Relaxed structures: I41/amd Sn(100) on I4/mmm Bi2O2Se(101)

4 cells of Sn(100) on 3 of Bi2O2Se(101), with [012] along [1-3-1]; the film is strained by +0.7% and −0.2% in the plane and −0.4% along its normal. The learned potential PET-MAD placed the film on the substrate, for up to three pairs of terminations. DFT then relaxed up to 6 Å on each side of the interface, with the rest of the substrate held and the rest of the film rigid, and the same atoms of each slab alone.

The strained slab of I41/amd Sn(100) alone (Sn32), relaxed in r2SCAN+rVV10:
32
Lattice="-5.8267 -6.4131 0 5.8267 -6.4131 0 0 0 21.6" pbc="T T F"
Sn 0.571 -10.987 6.373
Sn 0.571 -7.784 6.373
Sn -2.343 -7.388 6.417
Sn 3.484 -7.388 6.417
Sn 0.571 -4.574 6.373
Sn -2.343 -4.184 6.416
Sn 3.484 -4.184 6.416
Sn 0.571 -1.371 6.372
Sn 0.568 -9.29 9.105
Sn -5.258 -6.083 9.103
Sn 0.568 -6.083 9.103
Sn 0.568 -2.876 9.105
Sn -2.345 -8.527 9.234
Sn 3.482 -8.527 9.234
Sn -2.345 -5.32 9.234
Sn 3.482 -5.32 9.234
Sn 0.572 -10.385 12.201
Sn -2.342 -7.681 12.195
Sn 3.485 -7.681 12.195
Sn 0.572 -7.178 12.201
Sn -2.342 -4.474 12.195
Sn 3.485 -4.474 12.195
Sn 0.572 -3.972 12.201
Sn 0.572 -0.765 12.201
Sn 0.564 -9.187 14.961
Sn -2.347 -8.626 15.035
Sn 3.479 -8.626 15.035
Sn -5.262 -5.981 14.961
Sn 0.564 -5.981 14.961
Sn -2.347 -5.42 15.035
Sn 3.479 -5.42 15.035
Sn 0.564 -2.774 14.961
